Relaxed surfaces of CuAg3Si2Te6 (P1)

Miller indices refer to the conventional cell with roughly a = 7.6 Å, b = 7.6 Å, c = 7.3 Å, alpha = 98.0°, beta = 98.0°, gamma = 121.6°. A slab's termination, or an adsorbate's site, needn't be the most stable one. Unless it was free, the lattice is the bulk crystal's, which may come from another functional.

A (100) slab (6 Ag, 2 Cu, 4 Si and 12 Te atoms), relaxed in r2SCAN+rVV10 with the first 8 atoms held:
24
Lattice="7.3262 0 0 -0.9987 7.5232 0 0 0 26.0636" pbc="T T F"
Cu 2.53 3.473 11.313
Te 3.467 1.081 11.477
Ag 6.091 1.414 12.161
Te 6.231 6.498 12.626
Ag 1.541 6.869 13.438
Te 2.631 4.346 13.723
Ag 5.158 4.891 14.604
Te 6.507 2.499 14.803
Te 4.433 0.597 7.167
Ag 4.146 2.996 8.191
Te 0.09 6.679 8.494
Ag 6.607 1.352 8.681
Si 2.451 7.301 9.335
Te 3.788 5.058 9.779
Si 6.3 5.409 10.439
Te 0.115 3.17 10.476
Si 1.563 3.078 15.619
Te 2.928 0.866 15.742
Cu 0.638 6.498 16.691
Si 5.364 1.226 16.78
Te 5.474 6.496 16.851
Te 1.392 4.34 17.723
Ag 4.111 4.33 17.753
Te 5.353 2.247 18.936

A (100) slab (6 Ag, 2 Cu, 4 Si and 12 Te atoms), relaxed in r2SCAN+rVV10 with the first 10 atoms held:
24
Lattice="7.3262 0 0 -0.9987 7.5232 0 0 0 26.5911" pbc="T T F"
Cu 2.53 3.473 11.028
Te 3.467 1.081 11.192
Ag 6.091 1.414 11.877
Te 6.231 6.498 12.341
Ag 1.541 6.869 13.153
Te 2.631 4.346 13.438
Ag 5.158 4.891 14.319
Te 6.507 2.499 14.518
Si 1.587 3.081 15.333
Te 2.807 0.771 15.586
Te 4.358 0.969 7.153
Te 0.148 6.618 8.297
Ag 6.672 1.205 8.538
Si 2.566 7.244 9.067
Te 3.781 4.913 9.314
Si 6.205 5.343 10.12
Te 0.116 3.158 10.284
Si 5.242 1.156 16.455
Te 5.383 6.42 16.619
Cu 0.507 6.542 16.669
Te 1.654 4.487 17.465
Ag 4.392 4.282 17.92
Ag -0.302 3.157 18.542
Te 4.843 1.784 18.878

A (010) slab (12 Ag, 4 Cu, 8 Si and 24 Te atoms), relaxed in r2SCAN+rVV10 with the first 16 atoms held:
48
Lattice="7.5661 0 0 -1.9465 14.5225 0 0 0 26.9159" pbc="T T F"
Ag 3.945 0.694 11.447
Ag 2.972 7.955 11.447
Te 5.629 7.229 11.686
Te 4.656 14.491 11.686
Ag 5.514 4.554 12.446
Ag 4.541 11.815 12.446
Te 0.642 3.98 12.8
Te -0.331 11.241 12.8
Ag 0.61 1.328 13.458
Ag -0.363 8.589 13.458
Te 3.064 0.29 14.01
Te 2.09 7.551 14.01
Cu 1.969 5.103 14.7
Cu 0.995 12.365 14.7
Te 4.328 4.126 14.982
Te 3.355 11.387 14.982
Te 5.102 13.489 7.385
Te 5.557 6.262 7.633
Ag 2.736 12.793 8.359
Te 0.341 2.714 8.722
Te -0.592 9.855 8.728
Cu 4.886 11.33 8.831
Cu 5.793 4.133 8.948
Si 0.134 0.212 9.467
Te 1.676 6.468 9.484
Si -0.805 7.289 9.478
Te 0.604 13.712 9.703
Te 3.06 10.543 10.447
Te 4.014 3.254 10.494
Si 1.641 4.109 10.502
Si 0.618 11.261 10.507
Te 6.536 0.649 15.643
Te 5.532 7.761 15.691
Si 4.13 1.66 15.826
Si 3.217 8.863 15.79
Te 0.437 4.719 16.727
Si 4.71 12.844 16.731
Te -0.461 12.035 16.794
Si 5.59 5.432 16.894
Ag -0.303 9.356 16.891
Ag 0.773 2.031 17.031
Te 2.029 8.562 17.991
Te 3.208 1.709 18.113
Ag 1.432 13.483 18.095
Ag 2.43 5.741 18.204
Ag 2.765 10.93 18.797
Te 4.02 13.184 19.103
Te 4.873 5.348 19.192

A (101) slab (9 Ag, 3 Cu, 6 Si and 18 Te atoms), relaxed in r2SCAN+rVV10 with the first 14 atoms held:
36
Lattice="7.5892 0 0 -3.0297 10.792 0 0 0 26.6273" pbc="T T F"
Te 2.98 8.179 11.032
Te 1.011 2.941 11.398
Ag 4.578 6.109 11.969
Si 2.145 0.731 12.128
Te -0.367 6.556 12.634
Te 4.486 1.358 12.72
Ag 2.995 9.942 13.12
Si 0.75 4.479 13.486
Te -2.026 10.333 13.965
Te 3.2 5.072 14.216
Cu 4.479 2.907 14.741
Ag -0.574 8.149 14.843
Te -0.615 3.313 15.23
Te 1.975 8.868 15.596
Te 5.069 7.754 7.395
Te 1.137 6.197 7.964
Te 6.657 0.609 8.104
Ag 4.206 0.094 8.943
Si -1.13 6.271 8.902
Si 4.381 9.308 9.221
Te 5.127 4.344 9.694
Ag 2.477 4.947 10.027
Te -0.828 9.755 10.247
Cu 0.607 7.234 10.285
Ag 6.055 1.79 10.534
Ag 0.729 1.026 16.348
Si 3.134 6.722 16.357
Te 3.496 1.472 16.577
Ag -0.168 5.39 16.899
Te 5.485 7.318 17.008
Si 1.742 10.398 17.746
Ag 2.984 3.586 18.01
Cu -1.889 9.569 18.133
Te 1.983 5.967 18.435
Te 6.947 0.438 18.642
Te 0.252 9.435 19.421
